Relaxed structures from a DFT study of interstitial O in amorphous Ga-Zn oxide (Ga:Zn = 1:2)

They can include metastable forms and reference structures, such as a clean host or a free molecule. Learned potentials proposed many of the starting structures, and made any amorphous part.

A periodic cell (Ga24O84Zn48), relaxed in r2SCAN:
156
Lattice="12.6149 0 0 0 12.6149 0 0 0 12.6149" pbc="T T T"
Ga 1.236 7.189 0.169
Zn 4.091 5.773 0.288
Zn 6.004 0.762 0.534
O 4.243 12.372 0.637
Zn 6.413 3.811 0.801
O 1.083 0.098 0.922
O 7.955 0.571 0.935
Zn 10.564 6.609 0.913
O 0.733 3.623 0.982
O 12.308 7.479 1.099
O 9.18 7.954 1.101
Zn 11.41 3.194 1.232
O 9.967 4.646 1.208
O 4.441 9.151 1.204
O 5.68 5.436 1.281
O 10.367 1.407 1.412
O 2.515 6.595 1.359
Ga 7.982 11.34 1.457
Ga 2.753 0.208 1.65
O 5.804 2.257 1.737
Zn 12.079 0.52 1.862
Zn 4.764 10.834 1.886
Zn 3.275 8.253 2.331
O 2.963 1.867 2.506
Ga 1.438 2.947 2.543
O 9.292 10.584 2.467
O 6.441 11.44 2.493
Ga 0.026 8.227 2.734
Ga 9.5 8.665 2.758
O 1.595 9.118 2.829
Zn 9.102 1.624 2.877
O 12.418 2.192 2.934
Zn 8.995 5.051 2.871
O 2.978 11.58 2.999
Zn 5.305 5.565 3.134
Ga 4.728 2.207 3.202
Zn 2.166 6.002 3.231
O 10.173 6.512 3.355
O 11.215 9.104 3.389
O 12.351 12.001 3.525
O 3.883 6.865 3.647
Zn 1.278 10.763 3.746
Zn 10.69 11.013 3.72
O 1.756 4.251 3.789
O 7.252 5.643 3.799
O 9.117 3.375 3.969
O 4.759 3.855 4.022
O 0.478 6.862 3.997
O 8.678 0.419 4.217
Zn 6.939 12.242 4.165
O 8.45 8.587 4.33
O 5.199 0.776 4.406
Zn 12.399 1.022 4.537
Ga 11.421 6.221 4.624
Zn 3.829 11.931 4.686
Ga 7.337 7.226 4.763
O 11.682 4.424 5.149
Zn 3.851 8.014 5.199
O 3.861 10.015 5.348
Ga 10.294 3.198 5.406
Ga 0.871 3.907 5.358
Zn 7.752 4.423 5.425
O 1.057 2.082 5.486
O 5.831 7.98 5.546
Zn 0.776 8.005 5.687
O 0.755 9.976 5.694
O 10.367 11.007 5.715
O 10.987 1.535 5.812
Zn 8.696 9.892 5.802
O 7.173 11.143 5.804
Zn 9.469 0.198 5.946
Ga 4.816 3.846 5.867
Zn 5.69 9.918 5.999
O 11.429 7.305 6.114
O 6.51 3.102 6.17
Zn 5.318 1.201 6.336
O 2.799 12.395 6.254
O 7.74 6.279 6.373
O 2.451 7.392 6.416
O 3.823 2.466 6.494
Ga 2.315 1.466 6.705
O 4.559 5.442 6.692
Ga 11.902 10.574 6.714
O 9.214 3.745 6.816
Zn 2.448 10.538 6.763
O 1.485 4.659 6.871
Zn 9.327 7.167 7.049
Zn 5.926 6.772 7.172
Ga 2.837 5.835 7.304
Zn 12.106 1.414 7.538
Zn 7.816 2.436 7.483
O 8.501 0.58 7.593
O 8.703 8.947 7.571
O 0.017 12.066 7.582
Zn 7.056 11.673 7.84
O 5.776 10.079 7.935
O 5.643 0.38 7.974
Zn 11.839 7.399 7.998
O 11.443 9.424 8.098
O 1.33 1.915 8.191
O 2.705 9.62 8.421
Zn 10.184 4.295 8.516
O 10.209 6.368 8.514
O 10.687 2.031 8.743
Zn 1.217 3.915 8.766
O 5.387 7.642 8.794
Ga 4.442 9.307 8.89
Zn 7.139 8.912 8.975
Ga 9.694 9.915 8.962
O 2.769 5.352 9.112
O 10.382 11.651 9.058
Ga 9.531 0.68 9.177
O 7.097 2.409 9.291
O 11.975 4.283 9.289
O 7.951 10.707 9.387
Ga 12.178 11.834 9.381
Ga 5.587 1.339 9.531
O 0.326 7.341 9.543
O 4.064 2.287 9.736
Zn 2.306 1.45 9.918
O 8.917 4.596 10.134
Zn 9.309 6.857 10.169
Zn 2.164 10.211 10.207
Zn 4.074 4.152 10.272
Zn 2.282 6.866 10.291
Zn 12.059 8.885 10.316
Zn 11.887 2.509 10.367
Zn 12.085 5.794 10.446
O 12.352 0.611 10.535
Ga 7.33 3.761 10.46
O 10.098 8.873 10.494
O 0.285 10.587 10.543
O 5.891 4.822 10.55
Zn 5.897 6.758 10.558
O 7.602 7.738 10.58
O 4.26 9.982 10.64
O 2.536 12.258 10.614
O 1.264 2.962 10.66
O 8.904 0.629 10.895
Zn 7.618 11.733 11.008
O 5.933 0.273 11.073
O 4.132 6.951 11.334
Zn 4.288 11.849 11.301
O 1.061 5.734 11.635
O 10.514 6.067 11.6
O 1.889 8.466 11.607
Zn 0.915 12.316 11.72
O 10.626 2.836 11.883
Ga 9.644 4.413 11.914
Zn 8.623 8.823 12.032
Ga 1.683 4.016 12.08
Zn 3.898 8.715 12.083
O 3.479 4.096 12.16
O 7.923 3.257 12.257
Ga 9.195 1.561 12.451
O 7.78 10.499 12.464
